Relaxed surfaces of AuTe2Mg (P-3m1)

Miller indices refer to the conventional cell with roughly a = 4.4 Å, c = 14.5 Å. A slab's termination, or an adsorbate's site, needn't be the most stable one. Unless it was free, the lattice is the bulk crystal's, which may come from another functional.

A (0001) slab (2 Au, 2 Mg and 4 Te atoms), relaxed in r2SCAN+rVV10 with the first 4 atoms held:
8
Lattice="4.3773 0 0 -2.1887 3.7909 0 0 0 25.6447" pbc="T T F"
Te 0 0 10.938
Au 2.189 1.264 12.035
Au 0 2.527 13.609
Te 0 0 14.707
Te 0 2.527 7.158
Mg 0 0 8.043
Mg 0 0 17.602
Te 2.189 1.264 18.487

A (10-12) slab (16 Au, 16 Mg and 32 Te atoms), relaxed in r2SCAN+rVV10 with the first 24 atoms held:
64
Lattice="8.7547 0 0 0 16.1937 0 0 0 27.7189" pbc="T T F"
Te 2.189 7.049 11.443
Te 6.566 7.049 11.443
Au 2.189 12.54 11.492
Au 6.566 12.54 11.492
Mg 2.189 2.422 11.851
Mg 6.566 2.422 11.851
Te 0 10.979 12.095
Te 4.377 10.979 12.095
Te 0 14.309 13.859
Te 4.377 14.309 13.859
Mg 2.189 6.673 14.103
Mg 6.566 6.673 14.103
Te 2.189 2.045 14.512
Te 6.566 2.045 14.512
Au 2.189 12.748 14.462
Au 6.566 12.748 14.462
Te 0 5.274 14.792
Te 4.377 5.274 14.792
Au 0 10.765 14.842
Au 4.377 10.765 14.842
Mg 0 0.647 15.201
Mg 4.377 0.647 15.201
Te 2.189 9.204 15.444
Te 6.566 9.204 15.444
Te 0 0.032 5.956
Au 0 13.853 7.356
Te 0 8.142 7.818
Mg 0 2.027 8.036
Te 4.377 8.139 7.994
Mg 2.136 9.753 7.974
Mg 6.619 9.753 7.974
Au 1.612 16.067 8.089
Au 7.143 16.067 8.089
Au 4.377 12.755 8.565
Te 1.852 12.394 8.683
Te 6.903 12.394 8.683
Te 2.126 3.573 9.038
Te 6.628 3.573 9.038
Mg 4.377 5.657 9.816
Te 0 4.872 10.433
Te 2.431 16.058 10.55
Te 6.324 16.058 10.55
Mg 0 8.544 10.595
Mg 4.377 8.63 10.757
Au 4.377 14.21 11.108
Au 0 15.411 11.381
Te 4.377 4.058 12.11
Mg 4.377 3.31 16.922
Te 2.1 12.639 17.264
Te 6.655 12.639 17.264
Mg 0 5.989 17.44
Au 4.377 11.266 17.732
Te 4.377 6.533 17.768
Au 0 10.96 17.848
Mg 2.075 15.339 17.862
Mg 6.68 15.339 17.862
Te 4.377 0.614 18.009
Te 0 0.804 18.053
Au 2.416 9.3 18.167
Au 6.339 9.3 18.167
Te 2.393 4.691 18.484
Te 6.362 4.691 18.484
Te 0 8.417 19.067
Te 4.377 9.668 19.931

A (10-15) slab (10 Au, 10 Mg and 20 Te atoms), relaxed in r2SCAN+rVV10 with the first 16 atoms held:
40
Lattice="4.3773 0 0 2.1887 23.7492 0 0 0 25.2453" pbc="T T F"
Te 4.377 7.227 11.149
Mg 2.189 8.786 11.116
Te 4.377 13.537 11.118
Au 2.189 15.207 11.233
Au 4.377 17.164 11.728
Te 4.377 1.395 11.812
Te 2.189 18.834 11.843
Mg 4.377 23.585 11.845
Te 2.189 4.201 13.433
Mg 4.377 5.76 13.4
Te 2.189 10.511 13.403
Au 4.377 12.181 13.517
Au 2.189 14.138 14.012
Te 4.377 15.808 14.127
Mg 2.189 20.559 14.129
Te 4.377 22.118 14.096
Te 4.377 6.151 6.809
Mg 2.189 6.767 8.354
Mg 4.377 4.158 8.633
Te 2.189 9.939 8.559
Te 2.189 16.341 8.656
Te 4.377 1.272 8.857
Au 4.377 17.794 8.888
Au 4.377 23.535 8.851
Au 2.189 19.505 9.043
Te 4.377 21.004 9.443
Mg 4.377 11.25 9.5
Te 2.189 4.327 10.264
Te 4.377 1.269 14.981
Mg 4.377 18.095 15.745
Te 4.377 8.341 15.802
Au 2.189 9.84 16.202
Te 2.189 4.324 16.388
Au 4.377 5.81 16.394
Au 4.377 11.551 16.357
Mg 2.189 1.438 16.612
Te 2.189 13.004 16.59
Te 2.189 19.406 16.686
Mg 2.189 22.578 16.891
Te 4.377 23.194 18.436

A (10-10) slab (6 Au, 6 Mg and 12 Te atoms), relaxed in r2SCAN+rVV10 with the first 12 atoms held:
24
Lattice="4.3773 0 0 0 14.3092 0 0 0 25.6927" pbc="T T F"
Te 2.189 1.885 10.951
Mg 2.189 4.749 10.951
Mg 2.189 9.56 10.951
Te 2.189 12.425 10.951
Au 0 0.787 12.215
Te 0 8.647 12.215
Te 2.189 5.662 13.478
Au 2.189 13.522 13.478
Te 0 1.885 14.742
Mg 0 4.749 14.742
Mg 0 9.56 14.742
Te 0 12.425 14.742
Te 0 14.178 7.077
Mg 0 11.394 7.967
Te 2.189 9.768 8.143
Au 2.189 0.409 8.528
Au 0 13.487 9.827
Te 0 6.249 10.033
Te 2.189 8.061 15.659
Au 2.189 0.822 15.866
Au 0 13.9 17.165
Te 0 4.542 17.549
Mg 2.189 2.915 17.726
Te 2.189 0.131 18.616
